Relaxed crystal structures

Cs2SiTe3O12 (R-3m), relaxed in r2SCAN:
{"group": "R-3m", "cell": {"a": 7.154, "c": 16.622}, "sites": [["Cs", "6c", 0, 0, 0.37], ["Si", "3a", 0, 0, 0], ["Te", "9d", 0.5, 0, 0.5], ["O", "18h", 0.1302, 0.8698, 0.1972], ["O", "18h", 0.1212, 0.8788, 0.9409]]}

Cs2ThU3O12 (R-3m), relaxed in r2SCAN:
{"group": "R-3m", "cell": {"a": 8.031, "c": 19.448}, "sites": [["Cs", "6c", 0, 0, 0.3817], ["Th", "3a", 0, 0, 0], ["U", "9d", 0.5, 0, 0.5], ["O", "18h", 0.1262, 0.8738, 0.1815], ["O", "18h", 0.1383, 0.8617, 0.9345]]}

Cs2ThU3O12 (Fmmm), relaxed in r2SCAN:
{"group": "Fmmm", "cell": {"a": 12.275, "b": 12.153, "c": 8.662}, "sites": [["Cs", "8d", 0.25, 0, 0.25], ["Th", "4a", 0, 0, 0], ["U", "4b", 0, 0, 0.5], ["U", "8e", 0.25, 0.25, 0], ["O", "8i", 0, 0, 0.2693], ["O", "16o", 0.1361, 0.132, 0], ["O", "16o", 0.3729, 0.1233, 0], ["O", "8f", 0.25, 0.25, 0.25]]}

Cs2ZrMo3O12 (R32), relaxed in r2SCAN:
{"group": "R32", "cell": {"a": 7.535, "c": 17.763}, "sites": [["Cs", "6c", 0, 0, 0.3657], ["Zr", "3a", 0, 0, 0], ["Mo", "9e", 0.4573, 0, 0.5], ["O", "18f", 0.553, 0.0758, 0.4023], ["O", "18f", 0.4148, 0.2036, 0.5216]]}

Cs2Cr3ZrO12 (R32), relaxed in r2SCAN:
{"group": "R32", "cell": {"a": 8.752, "c": 14.296}, "sites": [["Cs", "6c", 0, 0, 0.358], ["Zr", "3a", 0, 0, 0], ["Cr", "9e", 0.393, 0, 0.5], ["O", "18f", 0.5518, 0.1078, 0.4187], ["O", "18f", 0.3569, 0.1405, 0.5519]]}

Cs2Cr3TiO12 (R32), relaxed in r2SCAN:
{"group": "R32", "cell": {"a": 8.507, "c": 13.958}, "sites": [["Cs", "6c", 0, 0, 0.3634], ["Ti", "3a", 0, 0, 0], ["Cr", "9e", 0.4015, 0, 0.5], ["O", "18f", 0.562, 0.1149, 0.4152], ["O", "18f", 0.364, 0.1448, 0.5524]]}

Cs2Cr3ThO12 (R32), relaxed in r2SCAN:
{"group": "R32", "cell": {"a": 9.098, "c": 14.961}, "sites": [["Cs", "6c", 0, 0, 0.3481], ["Th", "3a", 0, 0, 0], ["Cr", "9e", 0.3773, 0, 0.5], ["O", "18f", 0.5314, 0.0967, 0.4229], ["O", "18f", 0.3443, 0.1372, 0.5491]]}

Cs2Cr3ThO12 (R3), relaxed in r2SCAN:
{"group": "R3", "cell": {"a": 8.838, "c": 13.798}, "sites": [["Cs", "3a", 0, 0, 0], ["Cs", "3a", 0, 0, 0.2698], ["Cr", "9b", 0.0131, 0.4131, 0.1404], ["Th", "3a", 0, 0, 0.6852], ["O", "9b", 0.0038, 0.4685, 0.7801], ["O", "9b", 0.0771, 0.2195, 0.8232], ["O", "9b", 0.0967, 0.5403, 0.2382], ["O", "9b", 0.1553, 0.8119, 0.3778]]}

Cs2Cr3NpO12 (R3), relaxed in r2SCAN:
{"group": "R3", "cell": {"a": 8.761, "c": 13.568}, "sites": [["Cs", "3a", 0, 0, 0], ["Cs", "3a", 0, 0, 0.2685], ["Cr", "9b", 0.0131, 0.4168, 0.1381], ["Np", "3a", 0, 0, 0.6846], ["O", "9b", -0.0013, 0.4654, 0.7754], ["O", "9b", 0.0762, 0.2175, 0.8215], ["O", "9b", 0.1018, 0.5445, 0.2376], ["O", "9b", 0.1522, 0.805, 0.3743]]}

Cs2ThMo3O12 (R3), relaxed in r2SCAN:
{"group": "R3", "cell": {"a": 8.977, "c": 14.571}, "sites": [["Cs", "3a", 0, 0, 0], ["Cs", "3a", 0, 0, 0.2657], ["Mo", "9b", 0.0109, 0.4092, 0.1445], ["Th", "3a", 0, 0, 0.6826], ["O", "9b", 0.024, 0.4859, 0.7883], ["O", "9b", 0.0859, 0.212, 0.824], ["O", "9b", 0.104, 0.5457, 0.2441], ["O", "9b", 0.1626, 0.82, 0.375]]}

Cs2Cr3SnO12 (R32), relaxed in r2SCAN:
{"group": "R32", "cell": {"a": 8.628, "c": 14.097}, "sites": [["Cs", "6c", 0, 0, 0.3619], ["Sn", "3a", 0, 0, 0], ["Cr", "9e", 0.3997, 0, 0.5], ["O", "18f", 0.5591, 0.1045, 0.4156], ["O", "18f", 0.3636, 0.1443, 0.5505]]}

Cs2MnTe3O12 (R-3m), relaxed in r2SCAN:
{"group": "R-3m", "cell": {"a": 7.193, "c": 17.145}, "sites": [["Cs", "6c", 0, 0, 0.3709], ["Mn", "3a", 0, 0, 0], ["Te", "9d", 0.5, 0, 0.5], ["O", "18h", 0.1303, 0.8697, 0.1939], ["O", "18h", 0.1268, 0.8732, 0.9391]]}

Cs2Cr3ThO12 (R3), relaxed in PBEsol:
{"group": "R3", "cell": {"a": 8.804, "c": 13.7}, "sites": [["Cs", "3a", 0, 0, 0], ["Cs", "3a", 0, 0, 0.2709], ["Cr", "9b", 0.0122, 0.4118, 0.1412], ["Th", "3a", 0, 0, 0.6869], ["O", "9b", 0.009, 0.4709, 0.781], ["O", "9b", 0.0771, 0.2167, 0.8242], ["O", "9b", 0.0982, 0.5404, 0.2392], ["O", "9b", 0.1559, 0.8127, 0.3775]]}

Cs2Cr3ThO12 (R32), relaxed in PBEsol:
{"group": "R32", "cell": {"a": 9.189, "c": 14.794}, "sites": [["Cs", "6c", 0, 0, 0.3435], ["Th", "3a", 0, 0, 0], ["Cr", "9e", 0.3723, 0, 0.5], ["O", "18f", 0.5299, 0.1045, 0.4255], ["O", "18f", 0.3367, 0.1303, 0.5542]]}
